Relaxed surfaces of HfTa2N4 (Cmcm)

Miller indices refer to the conventional cell with roughly a = 3.0 Å, b = 10.1 Å, c = 10.2 Å. A slab's termination, or an adsorbate's site, needn't be the most stable one. Unless it was free, the lattice is the bulk crystal's, which may come from another functional.

A (001) slab (4 Hf, 16 N and 8 Ta atoms), relaxed in RPBE:
28
Lattice="3.0447 0 0 0 10.1346 0 0 0 25.3742" pbc="T T F"
N 1.522 0.354 7.569
Hf 0 9.162 8.097
N 1.522 7.597 8.537
N 0 2.755 8.949
Ta 1.522 1.507 9.168
Ta 0 6.491 9.591
N 0 0.01 10.041
N 1.522 5.092 10.157
Ta 0 3.785 10.836
Ta 1.522 8.673 10.757
N 1.522 2.297 11.284
N 0 7.266 11.488
Hf 0 1.172 12.562
N 1.522 9.7 12.641
N 0 4.632 12.733
Hf 1.522 6.239 12.812
N 1.522 2.198 13.886
N 0 7.364 14.09
Ta 1.522 8.853 14.538
Ta 0 3.605 14.617
N 0 0.024 15.217
N 1.522 5.078 15.333
Ta 1.522 1.424 15.783
Ta 0 6.574 16.206
N 1.522 7.823 16.425
N 0 2.53 16.837
Hf 1.522 4.095 17.277
N 0 5.421 17.805

A (001) slab with H added as an adsorbate (1 H, 8 Hf, 32 N and 16 Ta atoms), relaxed in RPBE with the first 32 atoms held:
57
Lattice="6.0894 0 0 0 10.1346 0 0 0 25.3742" pbc="T T F"
N 1.522 0.354 6.319
N 4.567 0.354 6.319
Hf 0 9.162 6.847
Hf 3.045 9.162 6.847
N 1.522 7.597 7.287
N 4.567 7.597 7.287
N 0 2.755 7.699
N 3.045 2.755 7.699
Ta 1.522 1.507 7.918
Ta 4.567 1.507 7.918
Ta 0 6.491 8.341
Ta 3.045 6.491 8.341
N 0 0.01 8.791
N 3.045 0.01 8.791
N 1.522 5.092 8.907
N 4.567 5.092 8.907
Ta 1.522 8.673 9.507
Ta 4.567 8.673 9.507
Ta 0 3.785 9.586
Ta 3.045 3.785 9.586
N 1.522 2.297 10.034
N 4.567 2.297 10.034
N 0 7.266 10.238
N 3.045 7.266 10.238
Hf 0 1.172 11.312
Hf 3.045 1.172 11.312
N 1.522 9.7 11.391
N 4.567 9.7 11.391
N 0 4.632 11.483
N 3.045 4.632 11.483
Hf 1.522 6.239 11.562
Hf 4.567 6.239 11.562
N 1.526 2.198 12.645
N 4.564 2.198 12.645
N 0 7.351 12.848
N 3.045 7.365 12.846
Ta 1.536 8.862 13.264
Ta 4.553 8.862 13.264
Ta 0 3.616 13.391
Ta 3.045 3.617 13.38
N 0 0.017 13.968
N 3.045 0.018 13.977
N 1.524 5.096 14.086
N 4.565 5.096 14.086
Ta 1.509 1.422 14.535
Ta 4.58 1.422 14.535
Ta 0 6.607 14.872
Ta 3.045 6.544 14.961
N 1.509 7.809 15.182
N 4.58 7.809 15.182
N 0 2.521 15.61
N 3.045 2.529 15.574
Hf 1.54 4.048 15.999
Hf 4.549 4.048 15.999
N 3.045 5.409 16.577
N 0 5.415 16.669
H 0 6.007 17.502

A (001) slab with H added as an adsorbate (1 H, 8 Hf, 32 N and 16 Ta atoms), relaxed in RPBE with the first 32 atoms held:
57
Lattice="6.0894 0 0 0 10.1346 0 0 0 25.3742" pbc="T T F"
N 1.522 0.354 6.319
N 4.567 0.354 6.319
Hf 0 9.162 6.847
Hf 3.045 9.162 6.847
N 1.522 7.597 7.287
N 4.567 7.597 7.287
N 0 2.755 7.699
N 3.045 2.755 7.699
Ta 1.522 1.507 7.918
Ta 4.567 1.507 7.918
Ta 0 6.491 8.341
Ta 3.045 6.491 8.341
N 0 0.01 8.791
N 3.045 0.01 8.791
N 1.522 5.092 8.907
N 4.567 5.092 8.907
Ta 1.522 8.673 9.507
Ta 4.567 8.673 9.507
Ta 0 3.785 9.586
Ta 3.045 3.785 9.586
N 1.522 2.297 10.034
N 4.567 2.297 10.034
N 0 7.266 10.238
N 3.045 7.266 10.238
Hf 0 1.172 11.312
Hf 3.045 1.172 11.312
N 1.522 9.7 11.391
N 4.567 9.7 11.391
N 0 4.632 11.483
N 3.045 4.632 11.483
Hf 1.522 6.239 11.562
Hf 4.567 6.239 11.562
N 1.522 2.199 12.643
N 4.567 2.19 12.653
N 0.027 7.358 12.854
N 3.018 7.358 12.854
Ta 1.522 8.852 13.222
Ta 4.567 8.83 13.331
Ta 0.001 3.62 13.388
Ta 3.043 3.62 13.388
N 0.011 0 13.988
N 3.033 0 13.988
N 1.522 5.088 14.092
N 4.567 5.064 14.081
Ta 1.522 1.416 14.526
Ta 4.567 1.409 14.535
Ta 3.084 6.448 14.933
Ta 6.05 6.448 14.933
N 4.567 7.785 15.162
N 1.522 7.812 15.27
N 0 2.493 15.608
N 3.045 2.493 15.608
Hf 1.522 4.049 16.037
Hf 4.567 4.039 16.052
H 1.522 8.375 16.124
N 3.045 5.387 16.582
N 6.089 5.387 16.582
